Relaxed point defects in Ag2HgSnTe3S (Cm)

Each is one defect in a periodic cell, named by the atoms that it adds and removes. Nearby atoms may have rearranged, and its site needn't be the most stable one. Unless it was free, the lattice is the bulk crystal's, which may come from another functional.

One Te vacancy (Ag12Hg6S6Sn6Te17), loosely relaxed in r2SCAN+rVV10:
47
Lattice="4.3167 8.9444 -6.2867 4.4191 8.9444 6.2574 8.7357 -8.9444 -0.0293" pbc="T T T"
S 8.684 4.379 -4.853
S 12.994 -0.087 -4.842
Hg 10.958 4.982 -3.77
Hg 6.467 8.836 -3.466
Sn 6.72 4.42 -3.355
Sn 11.177 0.616 -3.154
Hg 2.341 4.666 -3.197
Te 10.914 -1.94 -1.755
Te 6.295 11.147 -1.752
Te 6.469 -2.269 -1.685
Te 2.177 2.245 -1.692
Te 6.675 2.183 -1.726
Te 6.501 6.617 -1.691
Te 15.277 6.585 -1.731
Te 10.871 6.768 -1.656
Te 10.801 11.187 -1.689
Ag 8.698 -1.954 -0.126
Ag 4.418 2.428 -0.101
Ag 4.239 6.292 -0.091
Ag 13.085 6.432 -0.069
Ag 8.502 10.886 -0.123
Ag 13.005 11.279 -0.066
Ag 8.713 -7.068 -0.036
Ag 4.29 -2.511 0.028
Ag 8.627 7.03 -0.037
Ag 8.672 15.797 0.004
Ag 8.389 2.024 0.375
Ag 13.426 2.439 0.451
Te 8.927 -4.508 1.072
Te 4.513 -0.015 1.244
Te 8.966 4.526 1.176
Te 4.527 8.799 1.207
Te 13.427 8.881 1.202
Te 8.91 13.324 1.221
S 8.742 -0.078 1.539
S 4.389 4.392 1.478
S 8.761 8.984 1.481
S 13.163 4.561 1.557
Hg 11.155 8.855 2.768
Sn 6.725 0.041 2.942
Hg 11.06 -0.042 2.95
Sn 2.375 4.409 2.888
Hg 6.687 4.495 2.896
Sn 11.144 4.453 2.94
Sn 6.771 8.971 2.911
Te 10.932 2.243 4.593
Te 6.559 6.766 4.581

Ag in place of one Hg atom (Ag13Hg5S6Sn6Te18, charge +1), relaxed in r2SCAN+rVV10:
48
Lattice="4.3167 8.9444 -6.2867 4.4191 8.9444 6.2574 8.7357 -8.9444 -0.0293" pbc="T T T"
S 12.797 -0.012 -5.002
S 8.777 4.311 -4.871
Te 8.421 8.494 -4.453
Ag 5.823 9.801 -3.553
Sn 6.814 4.551 -3.46
Sn 10.982 -0.069 -3.383
Hg 10.999 4.333 -3.367
Te 6.935 7.239 -2.409
Te 11.17 -2.32 -1.759
Te 15.265 6.839 -1.773
Te 10.806 10.974 -1.755
Te 10.794 2.094 -1.66
Te 6.624 -2.143 -1.572
Te 2.106 1.977 -1.587
Te 6.55 2.457 -1.632
Te 11.073 6.547 -1.587
Te 6.512 11.392 -1.536
Ag 4.236 2.91 -0.252
Ag 8.682 6.984 -0.25
Ag 13.005 11.308 -0.186
Ag 8.971 -2.029 -0.127
Ag 12.924 2.679 -0.095
Ag 8.534 -6.858 -0.042
Ag 4.427 -2.563 0.004
Ag 8.667 15.762 -0.033
Ag 8.63 1.998 0.127
Ag 13.275 6.41 0.135
Ag 8.704 10.816 0.053
Ag 4.216 6.479 0.355
Te 4.659 9.037 1.116
Te 8.92 -4.457 1.222
Te 8.86 4.562 1.151
Te 8.934 13.338 1.212
Te 13.149 8.93 1.251
S 8.677 -0.072 1.446
S 8.778 8.827 1.493
S 4.417 4.403 1.64
S 13.144 4.449 1.617
Hg 11.108 0.097 2.751
Sn 11.067 4.649 2.903
Sn 6.788 8.78 2.915
Sn 6.782 -0.244 2.984
Hg 6.786 4.366 3.007
Sn 2.364 4.549 3.007
Hg 10.946 9.064 2.991
Hg 6.741 13.163 3.003
Te 10.883 2.363 4.441
Te 6.608 6.631 4.653

One interstitial Hg atom (Ag12Hg7S6Sn6Te18), loosely relaxed in r2SCAN+rVV10:
49
Lattice="4.3167 8.9444 -6.2867 4.4191 8.9444 6.2574 8.7357 -8.9444 -0.0293" pbc="T T T"
S 4.451 8.934 -4.752
S 8.608 4.525 -4.718
Hg 10.972 4.356 -3.493
Sn 11.19 -0.035 -3.371
Sn 6.625 4.58 -3.267
Hg 6.91 -0.043 -3.121
Hg 6.486 8.97 -3.074
Te 2.416 2.008 -1.941
Te 11.035 6.657 -1.829
Te 10.984 11.189 -1.779
Te 10.921 -2.213 -1.679
Te 10.898 2.18 -1.723
Te 6.43 2.335 -1.665
Te 15.191 6.721 -1.679
Te 6.496 -2.335 -1.588
Te 6.523 6.699 -1.425
Te 6.554 11.243 -1.419
Ag 8.916 -7.065 -0.217
Ag 8.866 15.93 -0.177
Ag 8.654 2.057 -0.087
Ag 8.907 6.94 -0.097
Ag 8.721 -2.192 0.015
Ag 8.892 11.047 0.031
Ag 4.264 -2.429 0.107
Ag 4.254 2.514 0.091
Ag 12.984 2.492 0.067
Ag 13.036 6.467 0.09
Ag 12.989 11.451 0.107
Ag 4.256 6.521 0.202
Te 8.99 -4.647 1.201
Te 8.919 4.47 1.21
S 9.552 8.96 1.232
Te 13.398 8.956 1.234
Te 8.879 13.551 1.235
Te 4.25 0.04 1.32
S 8.288 -0.032 1.251
Te 12.618 0.057 1.314
S 4.33 4.471 1.599
S 13.073 4.485 1.55
Sn 7.204 8.929 2
Hg 10.248 0.075 2.807
Sn 6.492 -0.014 2.924
Hg 6.628 4.558 2.919
Sn 11.074 4.429 2.956
Hg 6.592 13.373 3.003
Sn 2.367 4.435 3.068
Hg 4.631 8.887 3.999
Te 6.831 6.923 4.346
Te 10.882 2.248 4.679

One interstitial Hg atom (Ag12Hg7S6Sn6Te18, charge +1, atomic moments summing to 0.7 μB), loosely relaxed in r2SCAN+rVV10:
49
Lattice="4.3167 8.9444 -6.2867 4.4191 8.9444 6.2574 8.7357 -8.9444 -0.0293" pbc="T T T"
S 8.693 4.506 -4.738
S 4.38 8.943 -4.718
Hg 10.988 4.362 -3.381
Sn 11.115 -0.018 -3.329
Sn 6.687 4.526 -3.329
Hg 6.592 8.939 -3.232
Te 11.002 6.695 -1.767
Te 6.454 -2.284 -1.693
Te 2.282 2.171 -1.734
Te 6.46 2.3 -1.709
Te 15.176 6.65 -1.724
Te 10.994 11.148 -1.747
Te 10.923 -2.197 -1.634
Te 10.904 2.169 -1.646
Te 6.5 6.673 -1.582
Te 6.523 11.235 -1.591
Ag 8.802 6.952 -0.156
Ag 8.733 -6.967 -0.057
Ag 8.641 -2.1 -0.096
Ag 8.63 2.064 -0.078
Ag 8.8 10.991 -0.103
Ag 13.04 2.471 0.044
Ag 8.698 15.858 0
Ag 4.321 -2.459 0.085
Ag 4.331 2.509 0.055
Ag 4.303 6.543 0.144
Ag 13.031 6.473 0.081
Ag 13.031 11.464 0.07
Te 8.905 -4.526 1.184
Te 8.907 4.51 1.161
Te 13.36 8.966 1.199
Te 8.901 13.426 1.213
Te 4.425 0.029 1.252
S 8.505 -0.015 1.261
S 9.141 8.958 1.265
Te 4.46 8.986 1.392
S 4.375 4.494 1.523
S 13.134 4.477 1.505
Sn 7.128 8.939 2.654
Hg 10.473 0.014 2.814
Sn 6.651 -0.021 2.891
Sn 2.373 4.416 2.928
Hg 6.661 4.455 2.865
Sn 11.103 4.484 2.866
Hg 6.662 13.462 2.945
Hg 11.186 8.942 2.957
Hg 4.415 8.885 4.32
Te 6.691 6.756 4.53
Te 10.869 2.293 4.584

Sn in place of one Hg atom (Ag12Hg5S6Sn7Te18), loosely relaxed in r2SCAN+rVV10:
48
Lattice="4.3167 8.9444 -6.2867 4.4191 8.9444 6.2574 8.7357 -8.9444 -0.0293" pbc="T T T"
S 12.772 -0.024 -4.844
S 8.74 4.444 -4.776
Sn 6.544 9.028 -3.83
Sn 10.838 -0.035 -3.367
Sn 6.736 4.477 -3.364
Hg 11.026 4.46 -3.367
Hg 6.575 0.045 -3.203
Te 6.523 6.805 -1.808
Te 10.889 11.115 -1.768
Te 10.886 -2.25 -1.708
Te 10.871 2.185 -1.707
Te 15.216 6.645 -1.676
Te 10.903 6.763 -1.744
Te 6.561 11.17 -1.708
Te 6.517 -2.29 -1.634
Te 2.138 2.165 -1.626
Te 6.511 2.363 -1.59
Ag 13.057 2.434 -0.073
Ag 8.669 7.052 -0.106
Ag 13.02 11.462 -0.08
Ag 8.642 -6.963 -0.012
Ag 4.261 -2.568 0.008
Ag 8.712 -1.976 -0.013
Ag 8.718 2.044 0.036
Ag 4.354 6.476 -0.034
Ag 12.995 6.457 0.021
Ag 8.73 10.84 -0.028
Ag 8.637 15.832 0.03
Ag 4.257 2.534 0.07
Te 4.997 -0.022 0.99
Te 8.932 -4.479 1.198
Te 8.921 4.57 1.178
Te 4.599 8.937 1.229
Te 13.08 8.972 1.186
Te 8.92 13.344 1.203
S 13.144 4.428 1.428
S 8.996 0.019 1.453
S 4.405 4.524 1.52
S 8.783 8.924 1.531
Sn 6.998 -0.014 2.853
Sn 2.403 4.485 2.937
Hg 6.726 4.479 2.925
Sn 11.156 4.503 2.875
Sn 6.791 8.918 2.941
Hg 6.659 13.353 2.902
Hg 11.167 -0.024 2.977
Te 10.923 2.304 4.551
Te 6.528 6.742 4.634

One Hg vacancy (Ag12Hg5S6Sn6Te18), loosely relaxed in r2SCAN+rVV10:
47
Lattice="4.3167 8.9444 -6.2867 4.4191 8.9444 6.2574 8.7357 -8.9444 -0.0293" pbc="T T T"
S 13.07 0.053 -4.778
S 8.77 4.385 -4.849
Sn 6.781 4.666 -3.461
Sn 11.112 -0.027 -3.405
Hg 11.008 4.322 -3.339
Te 6.905 7.433 -2.553
Te 11.073 -2.274 -1.735
Te 6.546 2.481 -1.699
Te 15.306 6.673 -1.736
Te 10.826 11.012 -1.697
Te 6.498 11.054 -1.734
Te 6.56 -2.181 -1.64
Te 2.081 2.04 -1.625
Te 10.846 2.091 -1.622
Te 11.033 6.591 -1.596
Ag 8.577 7.058 -0.37
Ag 4.248 2.922 -0.311
Ag 8.834 -2.016 -0.075
Ag 13.094 2.647 -0.147
Ag 13.04 11.363 -0.129
Ag 8.535 -6.962 0.012
Ag 4.38 -2.479 0.04
Ag 8.589 10.902 0.027
Ag 8.623 2.056 0.091
Ag 13.228 6.438 0.081
Ag 8.665 15.965 0.052
Ag 4.032 6.482 0.437
Te 8.818 4.631 1.132
Te 8.913 -4.479 1.221
Te 13.24 8.949 1.237
Te 4.599 9.021 1.168
Te 8.921 13.411 1.16
S 8.669 -0.01 1.449
S 8.762 8.879 1.452
S 4.386 4.388 1.628
S 13.138 4.46 1.551
Te 4.118 -0.302 1.774
Hg 11.041 -0.034 2.845
Sn 11.066 4.589 2.846
Sn 6.789 8.819 2.902
Hg 10.994 9.045 2.928
Sn 6.761 -0.182 2.984
Sn 2.343 4.345 3.031
Hg 6.748 4.371 3.004
Hg 6.749 13.244 2.973
Te 10.897 2.329 4.452
Te 6.572 6.667 4.643

One S vacancy (Ag12Hg6S5Sn6Te18), loosely relaxed in r2SCAN+rVV10:
47
Lattice="4.3167 8.9444 -6.2867 4.4191 8.9444 6.2574 8.7357 -8.9444 -0.0293" pbc="T T T"
S 8.724 4.474 -4.731
Sn 11.528 -0.074 -3.763
Sn 6.72 4.46 -3.346
Hg 10.97 4.287 -3.17
Hg 2.196 4.531 -3.175
Hg 7.209 8.923 -2.908
Te 10.739 -2.052 -1.791
Te 10.802 1.929 -1.779
Te 6.5 -2.309 -1.673
Te 2.351 2.13 -1.658
Te 6.525 2.265 -1.669
Te 6.33 6.633 -1.653
Te 10.85 6.714 -1.677
Te 15.031 6.655 -1.749
Te 10.831 11.151 -1.707
Te 6.449 11.258 -1.627
Ag 8.707 -6.34 -0.609
Ag 8.681 15.348 -0.577
Ag 12.849 2.528 -0.11
Ag 8.567 7.035 -0.119
Ag 8.633 -1.928 0.026
Ag 8.684 1.968 0.016
Ag 4.031 6.504 0.001
Ag 8.652 10.944 0.035
Ag 4.376 -2.493 0.11
Ag 4.433 2.536 0.14
Ag 12.924 6.476 0.148
Ag 12.909 11.425 0.072
Te 8.924 4.517 1.098
Te 4.527 8.99 1.158
Te 13.299 8.96 1.243
Te 8.819 -4.424 1.278
Te 4.662 0.014 1.27
Te 8.859 13.414 1.299
S 8.83 0.023 1.521
S 13.123 4.414 1.495
S 4.395 4.566 1.521
S 8.774 8.933 1.48
Sn 6.749 8.921 2.839
Hg 11.163 -0.018 2.947
Hg 6.758 4.429 2.877
Sn 2.378 4.456 2.896
Sn 11.092 4.462 2.859
Hg 11.092 8.907 2.921
Sn 6.887 -0.03 2.971
Te 10.733 2.268 4.538
Te 6.731 6.741 4.555

One Sn vacancy (Ag12Hg6S6Sn5Te18, charge -2), loosely relaxed in r2SCAN+rVV10:
47
Lattice="4.3167 8.9444 -6.2867 4.4191 8.9444 6.2574 8.7357 -8.9444 -0.0293" pbc="T T T"
S 12.95 0.082 -4.849
S 8.736 4.433 -4.631
Hg 6.336 9.028 -3.594
Sn 6.645 4.406 -3.348
Hg 10.802 -4.19 -3.223
Hg 11.112 4.236 -3.072
Te 10.724 -1.52 -2.435
Te 10.985 1.844 -1.848
Te 2.117 2.299 -1.753
Te 6.37 6.7 -1.785
Te 6.538 2.195 -1.679
Te 10.901 6.746 -1.695
Te 10.894 11.04 -1.664
Te 6.518 11.182 -1.675
Te 6.435 -2.4 -1.624
Te 15.257 6.612 -1.637
Ag 8.895 -1.979 -0.38
Ag 13.074 11.821 -0.255
Ag 12.925 2.581 -0.17
Ag 8.569 6.967 -0.157
Ag 8.863 1.998 -0.147
Ag 4.286 2.435 -0.082
Ag 8.771 -6.86 0.1
Ag 4.241 -2.558 0.127
Ag 12.988 6.583 0.094
Ag 8.652 10.938 0.065
Ag 8.668 15.977 0.079
Ag 4.729 6.447 0.414
Te 8.923 -4.315 1.203
Te 8.824 4.472 1.157
Te 4.516 9.036 1.236
Te 8.861 13.428 1.229
Te 4.542 -0.019 1.265
S 8.792 -0.03 1.367
S 13.008 4.452 1.434
S 8.781 8.889 1.47
S 4.409 4.339 1.571
Te 13.664 8.677 1.722
Sn 6.832 -0.055 2.849
Hg 10.961 -0.115 2.92
Sn 2.368 4.438 2.946
Sn 11.036 4.399 2.865
Hg 11.096 8.788 2.856
Sn 6.784 8.951 2.916
Hg 6.735 4.454 3.03
Te 11.007 2.217 4.601
Te 6.531 6.765 4.635

One Sn vacancy (Ag12Hg6S6Sn5Te18), loosely relaxed in r2SCAN+rVV10:
47
Lattice="4.3167 8.9444 -6.2867 4.4191 8.9444 6.2574 8.7357 -8.9444 -0.0293" pbc="T T T"
S 13.055 0.147 -4.839
S 8.68 4.464 -4.68
Hg 6.438 8.831 -3.563
Hg 11.1 4.338 -3.436
Sn 6.646 4.443 -3.271
Te 10.88 -0.651 -2.444
Te 6.511 11.167 -1.749
Te 6.782 -2.323 -1.563
Te 2.274 2.041 -1.64
Te 10.783 2.016 -1.583
Te 6.52 2.198 -1.65
Te 10.837 6.597 -1.647
Te 15.301 6.633 -1.59
Te 6.168 6.66 -1.647
Te 10.937 10.992 -1.584
Ag 9.413 -1.922 -0.467
Ag 8.468 6.953 -0.168
Ag 13.052 2.505 -0.102
Ag 3.644 6.678 -0.143
Ag 8.791 -6.868 -0.002
Ag 4.489 -2.521 0.034
Ag 8.628 10.95 0.022
Ag 8.782 16.114 -0.014
Ag 4.42 2.556 0.133
Ag 13.029 6.602 0.063
Ag 13.08 11.349 0.139
Ag 8.602 2.001 0.183
Te 9.035 -4.293 1.095
Te 8.931 13.508 1.15
Te 4.569 -0.009 1.291
Te 8.879 4.528 1.253
Te 4.458 8.98 1.28
S 13.071 4.48 1.45
S 8.764 -0.113 1.477
S 4.34 4.649 1.464
S 8.718 8.889 1.451
Te 13.429 8.898 1.546
Hg 6.632 12.766 2.516
Sn 6.798 -0.139 2.947
Sn 6.745 8.756 2.913
Hg 10.963 8.815 2.857
Hg 10.939 -0.058 3.014
Hg 6.613 4.326 2.974
Sn 11.1 4.428 2.968
Sn 2.405 4.483 2.96
Te 10.967 2.251 4.673
Te 6.674 6.61 4.658

One Sn vacancy (Ag12Hg6S6Sn5Te18, charge +2), loosely relaxed in r2SCAN+rVV10:
47
Lattice="4.3167 8.9444 -6.2867 4.4191 8.9444 6.2574 8.7357 -8.9444 -0.0293" pbc="T T T"
S 8.734 4.474 -4.753
S 4.53 8.971 -4.751
Te 11.118 -0.009 -3.613
Sn 6.693 4.491 -3.409
Hg 11.048 4.502 -3.38
Hg 6.879 8.895 -3.257
Te 10.864 -2.095 -1.768
Te 10.911 2.121 -1.796
Te 6.617 -2.342 -1.677
Te 6.628 2.3 -1.701
Te 6.431 6.639 -1.674
Te 10.797 6.744 -1.68
Te 10.789 11.07 -1.68
Te 6.458 11.217 -1.714
Te 2.208 2.172 -1.615
Te 15.292 6.67 -1.643
Ag 12.998 5.873 -0.419
Ag 12.968 11.974 -0.426
Ag 8.743 -6.972 0.013
Ag 4.384 -2.529 -0.02
Ag 8.738 -1.97 0.036
Ag 8.77 1.999 0.003
Ag 4.431 2.529 -0.014
Ag 13.011 2.601 -0.039
Ag 4.223 6.496 0.03
Ag 8.572 6.93 -0.001
Ag 8.571 10.991 0.017
Ag 8.77 15.972 -0.015
Te 8.964 -4.448 1.189
Te 4.618 0.001 1.158
Te 13.139 0.07 1.162
Te 8.926 4.465 1.198
Te 8.884 13.46 1.184
S 8.548 8.959 1.426
S 8.801 0.024 1.485
S 4.391 4.506 1.483
S 13.18 4.489 1.567
Sn 6.803 -0.034 2.893
Hg 6.655 4.389 2.93
Sn 11.133 4.387 2.897
Sn 2.43 4.485 2.946
Sn 6.57 8.94 2.914
Hg 10.988 -0.026 2.964
Hg 6.757 13.388 3.008
Hg 10.283 8.908 3.263
Te 6.61 6.723 4.567
Te 10.956 2.245 4.658

One Sn vacancy (Ag12Hg6S6Sn5Te18, charge -1, atomic moments summing to 0.7 μB), loosely relaxed in r2SCAN+rVV10:
47
Lattice="4.3167 8.9444 -6.2867 4.4191 8.9444 6.2574 8.7357 -8.9444 -0.0293" pbc="T T T"
S 12.956 0.1 -4.792
S 8.751 4.435 -4.632
Hg 6.38 9.028 -3.59
Hg 10.874 -4.15 -3.286
Sn 6.666 4.42 -3.347
Hg 11.211 4.263 -3.183
Te 10.658 -1.464 -2.437
Te 10.837 1.918 -1.837
Te 2.157 2.344 -1.762
Te 6.364 6.699 -1.78
Te 6.551 2.179 -1.705
Te 10.893 6.7 -1.688
Te 6.485 11.176 -1.663
Te 6.42 -2.398 -1.64
Te 15.274 6.595 -1.632
Te 10.891 11.033 -1.623
Ag 8.847 -1.936 -0.365
Ag 12.857 2.555 -0.218
Ag 8.561 6.968 -0.156
Ag 13.089 11.796 -0.231
Ag 4.307 2.425 -0.072
Ag 8.752 1.972 -0.016
Ag 8.798 -6.909 0.062
Ag 4.24 -2.569 0.119
Ag 13.001 6.544 0.079
Ag 8.632 10.961 0.072
Ag 8.681 16.037 0.068
Ag 4.761 6.431 0.437
Te 8.965 -4.336 1.156
Te 8.848 4.478 1.166
Te 4.507 9.023 1.236
Te 8.888 13.469 1.209
Te 4.545 -0.033 1.255
S 8.773 -0.069 1.434
S 13.036 4.416 1.426
S 8.76 8.899 1.451
S 4.428 4.321 1.583
Te 13.625 8.683 1.671
Hg 11.071 8.778 2.827
Sn 6.793 -0.069 2.891
Hg 10.986 -0.122 2.948
Sn 2.385 4.427 2.948
Sn 11.072 4.386 2.874
Sn 6.778 8.984 2.91
Hg 6.747 4.428 3.049
Te 11.013 2.207 4.613
Te 6.541 6.788 4.618

One Sn vacancy (Ag12Hg6S6Sn5Te18, charge +1, atomic moments summing to 0.6 μB), loosely relaxed in r2SCAN+rVV10:
47
Lattice="4.3167 8.9444 -6.2867 4.4191 8.9444 6.2574 8.7357 -8.9444 -0.0293" pbc="T T T"
S 4.477 8.959 -4.898
S 8.718 4.567 -4.756
Te 11.129 0.05 -3.355
Sn 6.703 4.476 -3.356
Hg 6.641 8.952 -3.449
Hg 11.002 4.5 -3.336
Te 6.78 -2.282 -1.732
Te 2.205 2.164 -1.674
Te 10.666 2.241 -1.651
Te 6.483 2.257 -1.717
Te 15.222 6.641 -1.658
Te 6.288 6.698 -1.741
Te 6.523 11.154 -1.656
Te 10.83 6.761 -1.645
Te 10.86 11.147 -1.624
Ag 12.946 2.503 -0.234
Ag 8.753 16.004 -0.182
Ag 8.692 -7.001 -0.146
Ag 4.534 -2.497 -0.116
Ag 8.489 7.003 -0.146
Ag 4.352 2.438 0.025
Ag 13.003 6.571 0.025
Ag 13.035 11.559 -0.014
Ag 8.509 2.021 0.117
Ag 8.651 10.97 0.078
Ag 8.456 -2.078 0.401
Ag 4.68 6.459 0.458
Te 8.944 13.528 1.13
Te 8.933 -4.581 1.234
Te 4.601 -0.041 1.219
Te 8.938 4.546 1.168
Te 4.47 9.034 1.23
Te 13.247 9.05 1.203
S 13.105 4.465 1.352
S 8.764 0.039 1.55
S 8.713 8.916 1.454
S 4.388 4.353 1.592
Hg 6.635 12.883 2.475
Hg 6.743 4.406 2.928
Sn 11.159 4.425 2.873
Sn 6.735 8.889 2.896
Hg 10.964 8.92 2.858
Hg 11.039 -0.053 2.978
Sn 6.758 0.015 2.977
Sn 2.382 4.428 3
Te 10.89 2.274 4.581
Te 6.692 6.708 4.587

Ag in place of one Sn atom (Ag13Hg6S6Sn5Te18, charge -1), loosely relaxed in r2SCAN+rVV10:
48
Lattice="4.3167 8.9444 -6.2867 4.4191 8.9444 6.2574 8.7357 -8.9444 -0.0293" pbc="T T T"
S 4.76 8.94 -5.225
S 8.722 4.395 -4.608
Ag 11.871 0.784 -3.687
Hg 6.573 8.982 -3.504
Sn 6.638 4.378 -3.324
Hg 11.119 4.48 -3.12
Te 10.601 -1.595 -2.425
Te 2.09 2.334 -1.775
Te 6.296 6.675 -1.782
Te 6.45 2.172 -1.67
Te 10.877 2.19 -1.68
Te 6.534 11.148 -1.669
Te 6.409 -2.432 -1.614
Te 15.173 6.59 -1.621
Te 10.816 6.864 -1.639
Te 10.902 11.083 -1.649
Ag 8.811 -1.92 -0.332
Ag 13.078 11.71 -0.159
Ag 8.661 1.912 -0.072
Ag 4.205 2.419 -0.05
Ag 13.026 2.485 -0.092
Ag 8.459 6.92 -0.111
Ag 8.677 10.89 0.045
Ag 8.663 15.745 -0.047
Ag 8.731 -6.737 0.086
Ag 12.911 6.529 0.087
Ag 4.216 -2.613 0.155
Ag 4.705 6.395 0.43
Te 8.914 -4.265 1.216
Te 4.629 -0.049 1.202
Te 8.851 4.434 1.151
Te 8.856 13.347 1.246
Te 4.489 8.974 1.254
S 8.829 -0.062 1.43
S 13.019 4.426 1.451
S 8.733 8.86 1.463
S 4.395 4.295 1.602
Te 13.54 8.623 1.753
Sn 6.845 0.005 2.866
Sn 11.047 4.374 2.886
Hg 10.966 8.777 2.909
Sn 6.755 8.972 2.927
Hg 11.004 -0.128 2.967
Sn 2.362 4.422 2.966
Hg 6.769 4.443 3.008
Hg 15.251 4.729 2.972
Te 10.973 2.187 4.624
Te 6.578 6.746 4.588

Ag in place of one Sn atom (Ag13Hg6S6Sn5Te18, charge +1), loosely relaxed in r2SCAN+rVV10:
48
Lattice="4.3167 8.9444 -6.2867 4.4191 8.9444 6.2574 8.7357 -8.9444 -0.0293" pbc="T T T"
S 4.979 9.083 -5.161
S 8.721 4.439 -4.594
Ag 12.088 0.258 -3.469
Hg 6.815 8.923 -3.362
Sn 6.636 4.391 -3.34
Hg 11.22 4.399 -3.186
Te 10.337 -1.59 -2.481
Te 10.787 2.028 -1.86
Te 2.182 2.342 -1.771
Te 6.254 6.647 -1.751
Te 6.504 2.158 -1.699
Te 6.443 11.167 -1.663
Te 6.406 -2.396 -1.637
Te 15.219 6.565 -1.604
Te 10.819 6.733 -1.644
Te 10.866 11.012 -1.554
Ag 8.723 -1.862 -0.218
Ag 12.823 2.556 -0.218
Ag 8.694 -6.772 -0.054
Ag 8.458 6.95 -0.142
Ag 13.037 11.668 -0.061
Ag 8.67 16.023 -0.051
Ag 8.711 1.983 -0.025
Ag 4.287 2.436 -0.04
Ag 4.24 -2.604 0.128
Ag 12.93 6.497 0.069
Ag 8.564 11.028 0.085
Ag 4.66 6.451 0.481
Te 8.962 -4.304 1.174
Te 4.698 -0.049 1.198
Te 8.844 4.477 1.178
Te 4.445 9.036 1.241
Te 8.866 13.516 1.196
S 13.023 4.377 1.441
S 8.686 8.922 1.403
S 8.821 -0.008 1.491
S 4.446 4.307 1.609
Te 13.421 8.646 1.671
Hg 10.868 8.794 2.845
Sn 6.847 -0.053 2.934
Sn 2.404 4.41 2.944
Sn 11.057 4.376 2.885
Hg 15.295 4.698 2.877
Sn 6.725 8.996 2.883
Hg 11.016 -0.138 2.999
Hg 6.775 4.349 3.084
Te 10.904 2.199 4.628
Te 6.605 6.769 4.573

Ag in place of one Sn atom (Ag13Hg6S6Sn5Te18, atomic moments summing to 0.7 μB), loosely relaxed in r2SCAN+rVV10:
48
Lattice="4.3167 8.9444 -6.2867 4.4191 8.9444 6.2574 8.7357 -8.9444 -0.0293" pbc="T T T"
S 4.868 8.977 -5.227
S 8.722 4.411 -4.594
Ag 12.017 0.581 -3.555
Hg 6.68 8.939 -3.462
Sn 6.638 4.374 -3.33
Hg 11.207 4.482 -3.162
Te 10.505 -1.562 -2.47
Te 10.828 2.153 -1.767
Te 2.104 2.34 -1.755
Te 6.255 6.653 -1.776
Te 6.468 2.149 -1.692
Te 6.463 11.147 -1.684
Te 6.421 -2.414 -1.616
Te 15.183 6.571 -1.604
Te 10.801 6.814 -1.629
Te 10.879 11.057 -1.616
Ag 8.796 -1.848 -0.308
Ag 4.234 2.424 -0.057
Ag 12.927 2.526 -0.136
Ag 8.423 6.928 -0.12
Ag 13.048 11.686 -0.106
Ag 8.678 15.814 -0.056
Ag 8.664 1.937 -0.047
Ag 8.606 10.939 0.035
Ag 8.692 -6.742 0.087
Ag 4.228 -2.618 0.143
Ag 12.905 6.522 0.091
Ag 4.665 6.415 0.451
Te 8.954 -4.256 1.186
Te 4.667 -0.053 1.194
Te 8.874 4.45 1.154
Te 4.46 8.997 1.246
Te 8.853 13.399 1.234
S 8.708 8.887 1.433
S 8.833 -0.034 1.471
S 13.028 4.411 1.463
S 4.416 4.291 1.605
Te 13.505 8.642 1.717
Sn 6.844 -0.023 2.899
Sn 11.06 4.373 2.901
Hg 15.28 4.715 2.935
Hg 10.93 8.762 2.858
Sn 6.734 8.988 2.903
Hg 11.014 -0.13 3.005
Sn 2.382 4.42 2.958
Hg 6.784 4.4 3.026
Te 10.942 2.194 4.643
Te 6.605 6.748 4.562
